Relaxed crystal structures

La3MnAlS7 (P63), relaxed in r2SCAN:
{"group": "P6_3", "cell": {"a": 10.256, "c": 6.063}, "sites": [["La", "6c", 0.1377, 0.375, 0], ["Mn", "2a", 0, 0, 0.2822], ["Al", "2b", "1/3", "2/3", 0.4199], ["S", "2b", "1/3", "2/3", 0.7848], ["S", "6c", 0.0869, 0.2333, 0.5399], ["S", "6c", 0.1035, 0.5844, 0.2741]]}

BaLa12Mn3Al4S28 (P3), relaxed in r2SCAN:
{"group": "P3", "cell": {"a": 10.291, "c": 12.428}, "sites": [["Ba", "1a", 0, 0, 0.6383], ["Mn", "1a", 0, 0, 0.1385], ["Mn", "1a", 0, 0, 0.3742], ["Mn", "1a", 0, 0, 0.9043], ["La", "3d", 0.1397, 0.3757, 0.0062], ["La", "3d", 0.1342, 0.3797, 0.487], ["La", "3d", 0.8637, 0.6263, 0.2519], ["La", "3d", 0.8662, 0.618, 0.7589], ["Al", "1b", "1/3", "2/3", 0.2064], ["Al", "1b", "1/3", "2/3", 0.7097], ["Al", "1c", "2/3", "1/3", 0.4612], ["Al", "1c", "2/3", "1/3", 0.9658], ["S", "1b", "1/3", "2/3", 0.3857], ["S", "1b", "1/3", "2/3", 0.8906], ["S", "1c", "2/3", "1/3", 0.6423], ["S", "1c", "2/3", "1/3", 0.1435], ["S", "3d", 0.0863, 0.2362, 0.2615], ["S", "3d", 0.0949, 0.2477, 0.7907], ["S", "3d", 0.914, 0.7515, 0.49], ["S", "3d", 0.9118, 0.7647, 0.024], ["S", "3d", 0.1031, 0.5839, 0.1384], ["S", "3d", 0.1061, 0.5884, 0.6325], ["S", "3d", 0.8941, 0.415, 0.3853], ["S", "3d", 0.8935, 0.4124, 0.8903]]}
